Relaxed point defects in Sc3V7C8 (I4/m)

Each is one defect in a periodic cell, named by the atoms that it adds and removes. Nearby atoms may have rearranged, and its site needn't be the most stable one. Unless it was free, the lattice is the bulk crystal's, which may come from another functional.

One interstitial H atom (C32HSc12V28), relaxed in PBEsol with the lattice free:
73
Lattice="0 0 8.2366 6.8234 -6.8234 -12.3549 6.8234 6.8234 12.3549" pbc="T T T"
V 5.992 -4.566 -8.245
C 6.085 -4.721 -6.259
V 7.985 -4.189 -6.233
Sc 6.044 -4.716 -4.127
C 8.149 -4.022 -4.127
Sc 3.417 -3.393 -4.127
C 5.516 -2.593 -4.127
V 5.634 -2.581 -2.091
C 7.536 -2.108 -2.066
V 2.642 -1.169 -2.115
C 6.085 -4.721 -1.994
V 7.985 -4.189 -2.02
V 9.397 -1.196 -2.044
C 8.11 -4.133 -0.008
Sc 10.209 -3.413 -0.008
C 5.502 -2.675 -0.008
V 7.585 -2.245 -0.008
C 2.808 -1.333 -0.008
C 9.41 -1.314 -0.008
V 4.631 -0.804 -0.008
Sc 11.533 -0.787 -0.008
C 7.536 -2.108 2.049
V 9.397 -1.196 2.027
V 5.634 -2.581 2.074
V 2.642 -1.169 2.098
C 4.722 -0.72 2.053
C 11.537 -0.745 2.124
Sc 6.823 -0.007 2.051
C 2.11 0.731 2.124
C 8.924 0.706 2.053
V 11.005 1.155 2.098
V 7.62 -2.199 4.11
C 2.698 -1.294 4.11
C 9.492 -1.328 4.11
V 4.586 -0.768 4.11
V 11.382 -0.838 4.11
V 2.264 0.824 4.11
V 9.061 0.754 4.11
C 4.155 1.314 4.11
C 10.949 1.28 4.11
V 6.026 2.185 4.11
C 11.537 -0.745 6.096
C 2.11 0.731 6.096
V 11.005 1.155 6.121
V 8.012 2.567 6.145
C 4.722 -0.72 6.167
Sc 6.823 -0.007 6.169
C 8.924 0.706 6.167
V 4.249 1.182 6.193
C 6.11 2.094 6.171
Sc 2.114 0.773 8.228
V 9.016 0.79 8.228
C 4.237 1.3 8.228
C 10.838 1.319 8.228
V 6.062 2.231 8.228
C 8.144 2.661 8.228
Sc 3.437 3.399 8.228
C 5.536 4.119 8.228
V 5.661 4.175 10.24
C 7.561 4.707 10.214
V 4.249 1.182 10.264
C 6.11 2.094 10.285
V 8.012 2.567 10.311
C 8.13 2.579 12.347
Sc 10.229 3.379 12.347
C 5.497 4.008 12.347
Sc 7.603 4.702 12.347
H 6.823 6.816 12.347
V 5.661 4.175 14.453
C 7.561 4.707 14.479
Sc 6.823 6.816 14.652
V 7.654 4.552 16.465
Sc 6.823 6.816 18.277
